Relaxed structures from a DFT study of B on Si's site next to Cl on C's site in SiC (P63mc); 4H polytype

They can include metastable forms, forms that only their symmetry keeps from distorting, and reference structures, such as a clean host or a free molecule. Many lattices were held, and may come from another functional. Learned potentials proposed many of the starting structures, and made any amorphous part.

A supercell with the defect (1 B, 47 C, 1 Cl and 47 Si atoms), relaxed in r2SCAN:
96
Lattice="9.2337 5.3311 0 -9.2337 5.3311 0 0 5.3311 10.0772" pbc="T T T"
Si -4.56 2.677 0.014
Si 1.48 2.673 0.01
Si -6.179 5.285 0.037
Si -3.072 5.344 0.011
Si 3.04 5.322 0.008
Si -0.01 5.35 0.01
Si -4.663 7.956 0.006
Si -1.535 7.995 0.003
Si 1.578 8.027 0.033
Si 5.891 5.167 0.099
B -1.536 3.138 0.163
Si 0.577 10.325 0.245
C -1.541 2.723 1.768
C 1.539 2.668 1.894
C -3.073 5.349 1.897
C 0.001 5.347 1.897
C 3.078 5.328 1.895
C 6.145 5.335 1.901
C -6.117 5.352 1.922
C -4.623 8.002 1.894
C -1.536 8.007 1.891
C 1.55 7.963 1.922
C 4.615 8.002 1.897
C -0.026 10.687 1.948
Si -0.025 1.807 2.484
Si 1.537 4.449 2.516
Si 4.595 4.436 2.538
Si -4.605 4.456 2.525
Si -1.537 4.463 2.501
Si -6.151 7.107 2.535
Si -3.083 7.115 2.515
Si 0.013 7.11 2.526
Si 3.081 7.098 2.535
Si 6.174 7.145 2.482
Si -1.534 9.783 2.52
Si 1.564 9.768 2.472
C -1.536 4.441 4.401
C 1.549 4.441 4.409
C -6.153 7.112 4.428
C -3.078 7.11 4.41
C -0.001 7.113 4.417
C 3.083 7.105 4.429
C 6.167 7.11 4.39
C -4.614 9.773 4.424
C -1.541 9.781 4.409
C 1.548 9.771 4.41
C 4.616 9.765 4.416
C -0.006 12.45 4.397
Si -3.09 5.323 4.997
Si 0.015 5.327 5
Si 3.08 5.333 5.046
Si -7.696 7.996 5.036
Si -4.611 7.998 5.048
Si -1.539 8.014 5.007
Si 1.54 8.012 5.041
Si 4.622 7.991 5.035
Si 7.697 7.996 5.026
Si -3.074 10.668 5.038
Si 0.01 10.666 5.025
Si 3.072 10.659 5.037
C 0.01 5.322 6.904
C -4.597 7.999 6.941
C -1.541 8.003 6.905
C 1.523 8.006 6.939
C 4.612 7.99 6.928
C -6.16 10.658 6.929
C -3.076 10.659 6.932
C -0.006 10.661 6.928
C 3.077 10.662 6.929
C 6.14 10.65 6.904
C -1.544 13.328 6.915
C 1.54 13.327 6.925
Si -1.543 6.215 7.273
Si 6.148 8.868 7.545
Si 1.544 6.233 7.56
Si -6.145 8.88 7.562
Si -3.056 8.89 7.599
Si -0.023 8.891 7.595
Si 3.067 8.885 7.563
Si -4.621 11.543 7.571
Si -1.54 11.555 7.561
Si 1.533 11.551 7.567
Si 4.603 11.555 7.552
Si -0.003 14.202 7.552
C 1.567 6.261 9.427
C -6.09 8.857 9.436
C 6.13 8.853 9.447
C -0.008 14.159 9.422
Cl -1.544 6.227 9.454
C -2.96 8.875 9.518
C -0.124 8.875 9.517
C 3.045 8.879 9.457
C -4.622 11.529 9.462
C 1.532 11.548 9.46
C 4.592 11.55 9.454
C -1.544 11.567 9.456

A supercell with the defect (1 B, 47 C, 1 Cl and 47 Si atoms), relaxed in HSE06:
96
Lattice="9.2337 5.3311 0 -9.2337 5.3311 0 0 5.3311 10.0772" pbc="T T T"
Si -4.56 2.678 0.014
Si 1.48 2.673 0.009
Si -6.177 5.286 0.036
Si -3.071 5.343 0.011
Si -0.011 5.349 0.01
Si 3.04 5.322 0.007
Si -4.663 7.955 0.005
Si -1.535 7.994 0.003
Si 1.578 8.025 0.032
Si 5.893 5.169 0.098
B -1.537 3.134 0.162
Si 0.578 10.325 0.246
C -1.541 2.723 1.765
C 1.539 2.669 1.894
C -3.073 5.349 1.897
C 0.001 5.347 1.897
C 3.079 5.329 1.895
C 6.145 5.335 1.901
C -6.117 5.353 1.922
C -4.622 8.003 1.894
C -1.537 8.006 1.891
C 1.55 7.963 1.922
C 4.614 8.002 1.897
C -0.025 10.687 1.95
Si -0.024 1.808 2.484
Si 1.537 4.449 2.515
Si 4.595 4.436 2.539
Si -4.606 4.456 2.525
Si -1.537 4.462 2.502
Si -6.151 7.108 2.534
Si -3.083 7.116 2.515
Si 0.013 7.11 2.526
Si 3.08 7.099 2.535
Si 6.174 7.145 2.482
Si -1.534 9.783 2.52
Si 1.564 9.768 2.474
C -1.536 4.441 4.401
C 1.549 4.441 4.408
C -6.153 7.112 4.429
C -3.078 7.11 4.41
C -0.001 7.113 4.418
C 3.083 7.105 4.43
C 6.167 7.11 4.39
C -4.614 9.773 4.425
C -1.541 9.781 4.409
C 1.548 9.771 4.411
C 4.615 9.765 4.416
C -0.006 12.45 4.397
Si -3.09 5.323 4.996
Si 0.015 5.327 5
Si 3.08 5.333 5.046
Si -7.696 7.996 5.035
Si -4.611 7.998 5.048
Si -1.539 8.014 5.006
Si 1.539 8.012 5.041
Si 4.622 7.99 5.035
Si 7.697 7.996 5.026
Si -3.074 10.668 5.038
Si 0.01 10.666 5.024
Si 3.072 10.659 5.036
C 0.01 5.321 6.905
C -4.597 7.999 6.942
C -1.541 8.004 6.904
C 1.523 8.006 6.94
C 4.612 7.99 6.928
C 6.139 10.65 6.904
C -6.16 10.658 6.929
C -3.076 10.659 6.932
C -0.006 10.661 6.927
C 3.077 10.662 6.929
C -1.544 13.328 6.916
C 1.541 13.327 6.925
Si -1.543 6.215 7.271
Si 6.148 8.868 7.545
Si 1.544 6.233 7.56
Si -6.146 8.88 7.562
Si -3.056 8.89 7.599
Si -0.023 8.892 7.596
Si 3.067 8.885 7.563
Si -4.621 11.543 7.571
Si -1.54 11.555 7.561
Si 1.533 11.55 7.567
Si 4.603 11.555 7.552
Si -0.003 14.201 7.553
C 1.568 6.261 9.428
C -6.092 8.858 9.437
C 6.13 8.853 9.447
C -0.008 14.158 9.422
Cl -1.547 6.234 9.453
C -2.959 8.874 9.519
C -0.126 8.874 9.518
C 3.046 8.88 9.457
C -4.62 11.528 9.462
C 1.532 11.546 9.46
C -1.544 11.567 9.456
C 4.591 11.55 9.454

A supercell with the defect (1 B, 47 C, 1 Cl and 47 Si atoms), relaxed in PBEsol:
96
Lattice="9.2337 5.3311 0 -9.2337 5.3311 0 0 5.3311 10.0772" pbc="T T T"
Si -4.552 2.68 0.012
Si 1.484 2.68 0.013
Si 4.585 2.66 0.02
Si -6.123 5.314 0.01
Si -3.059 5.34 0.015
Si -0.009 5.334 0.014
Si 3.078 5.303 0.027
Si -1.539 7.99 0.006
Si 1.588 7.963 0.007
Si 0.304 10.479 0.117
B -1.531 3.158 0.17
Si 5.659 5.03 0.209
C -1.535 2.724 1.762
C 1.542 2.669 1.896
C -6.15 5.334 1.896
C -3.077 5.35 1.898
C 3.058 5.345 1.912
C 0.003 5.351 1.899
C 6.171 5.352 1.94
C -4.624 7.98 1.909
C -1.537 8.008 1.894
C 1.547 7.999 1.895
C 4.622 8.002 1.896
C 0.013 10.667 1.911
Si -0.024 1.81 2.479
Si 4.597 4.439 2.503
Si -4.607 4.453 2.516
Si -1.537 4.461 2.494
Si 1.538 4.455 2.52
Si -6.153 7.101 2.533
Si -3.084 7.111 2.522
Si 0.011 7.116 2.52
Si 3.081 7.106 2.529
Si 6.191 7.144 2.487
Si -1.533 9.786 2.52
Si 1.564 9.768 2.531
C -1.534 4.442 4.399
C 1.55 4.434 4.413
C -6.153 7.106 4.427
C -3.073 7.114 4.417
C 0.005 7.112 4.414
C 3.081 7.11 4.425
C 6.167 7.117 4.396
C -4.616 9.771 4.416
C -1.531 9.782 4.409
C 1.546 9.773 4.422
C 4.615 9.771 4.409
C -0.006 12.442 4.389
Si -3.085 5.327 4.999
Si 0.016 5.324 4.997
Si 3.087 5.33 5.037
Si -7.694 7.991 5.032
Si -4.611 8.007 5.044
Si -1.534 8.014 5.01
Si 1.541 8 5.046
Si 4.624 7.994 5.033
Si 7.699 7.997 5.024
Si -3.077 10.668 5.029
Si 0.004 10.668 5.035
Si 3.082 10.664 5.043
C 0.022 5.318 6.907
C -4.596 8.005 6.942
C -1.533 8.005 6.909
C 1.526 8.002 6.943
C 4.619 7.993 6.925
C -6.152 10.66 6.927
C -3.069 10.659 6.929
C 0.001 10.658 6.931
C 3.085 10.658 6.93
C 6.146 10.651 6.908
C -1.531 13.328 6.914
C 1.548 13.32 6.926
Si -1.533 6.215 7.28
Si 6.16 8.868 7.548
Si 0.009 14.198 7.545
Si 1.556 6.226 7.554
Si -6.143 8.883 7.562
Si -3.053 8.889 7.602
Si -0.017 8.89 7.603
Si 3.073 8.881 7.564
Si -4.61 11.547 7.565
Si 1.542 11.543 7.567
Si -1.536 11.555 7.562
Si 4.614 11.562 7.559
C 1.571 6.227 9.449
C 6.159 8.824 9.426
C 3.033 8.865 9.448
C 4.589 11.585 9.44
C 0.022 14.175 9.442
Cl -1.544 6.238 9.477
C -6.118 8.875 9.455
C -2.949 8.869 9.519
C -0.116 8.87 9.518
C -4.611 11.537 9.459
C 1.537 11.53 9.458
C -1.535 11.566 9.456

A supercell with the defect (1 B, 47 C, 1 Cl and 47 Si atoms), relaxed in RPBE:
96
Lattice="9.2337 5.3311 0 -9.2337 5.3311 0 0 5.3311 10.0772" pbc="T T T"
Si -4.559 2.681 0.013
Si 1.48 2.678 0.01
Si -6.158 5.297 0.026
Si -3.065 5.337 0.013
Si -0.013 5.34 0.012
Si 3.048 5.318 0.011
Si -4.658 7.963 0.008
Si -1.536 7.99 0.005
Si 1.579 8.002 0.023
Si 5.859 5.146 0.114
B -1.535 3.151 0.167
Si 0.529 10.351 0.223
C -1.541 2.722 1.764
C 1.538 2.669 1.895
C -6.129 5.349 1.913
C -3.076 5.35 1.898
C 0.001 5.349 1.898
C 3.076 5.333 1.897
C 6.149 5.338 1.91
C -4.624 8.001 1.896
C -1.537 8.007 1.893
C 1.547 7.975 1.913
C 4.615 8.002 1.897
C -0.017 10.683 1.945
Si -0.029 1.809 2.485
Si 4.595 4.438 2.532
Si -4.607 4.456 2.522
Si -1.538 4.46 2.496
Si 1.537 4.452 2.516
Si -6.153 7.108 2.533
Si -3.085 7.115 2.516
Si 0.012 7.111 2.526
Si 3.08 7.101 2.532
Si 6.181 7.145 2.484
Si -1.535 9.785 2.521
Si 1.562 9.77 2.494
C -1.536 4.442 4.399
C 1.55 4.44 4.409
C -6.153 7.111 4.427
C -3.078 7.111 4.411
C 0 7.114 4.418
C 3.081 7.106 4.427
C 6.167 7.111 4.39
C -4.614 9.773 4.422
C -1.539 9.782 4.41
C 1.548 9.772 4.413
C 4.614 9.766 4.414
C -0.006 12.448 4.395
Si -3.088 5.324 4.997
Si 0.014 5.327 5
Si 3.081 5.333 5.043
Si -7.696 7.995 5.034
Si -4.612 8 5.047
Si -1.539 8.014 5.009
Si 1.54 8.009 5.042
Si 4.622 7.991 5.033
Si 7.697 7.997 5.024
Si -3.075 10.669 5.036
Si 0.008 10.667 5.027
Si 3.075 10.661 5.038
C 0.015 5.319 6.907
C -4.598 8.001 6.942
C -1.54 8.006 6.908
C 1.524 8.006 6.94
C 4.613 7.99 6.927
C 6.138 10.649 6.906
C -6.158 10.659 6.929
C -3.075 10.659 6.932
C -0.005 10.659 6.928
C 3.078 10.661 6.929
C -1.542 13.327 6.914
C 1.542 13.325 6.925
Si -1.542 6.215 7.276
Si 6.151 8.867 7.545
Si -0.001 14.199 7.549
Si 1.547 6.232 7.558
Si -6.147 8.881 7.562
Si -3.057 8.89 7.603
Si -0.021 8.891 7.6
Si 3.069 8.884 7.563
Si -4.618 11.544 7.569
Si 1.534 11.548 7.566
Si -1.539 11.555 7.562
Si 4.604 11.557 7.554
C 1.573 6.256 9.433
C 6.138 8.844 9.441
C -6.101 8.863 9.442
C -0.001 14.156 9.425
Cl -1.537 6.232 9.468
C -2.959 8.87 9.518
C -0.123 8.869 9.516
C 3.045 8.877 9.456
C -4.616 11.531 9.461
C 1.531 11.54 9.459
C -1.541 11.565 9.455
C 4.588 11.559 9.451
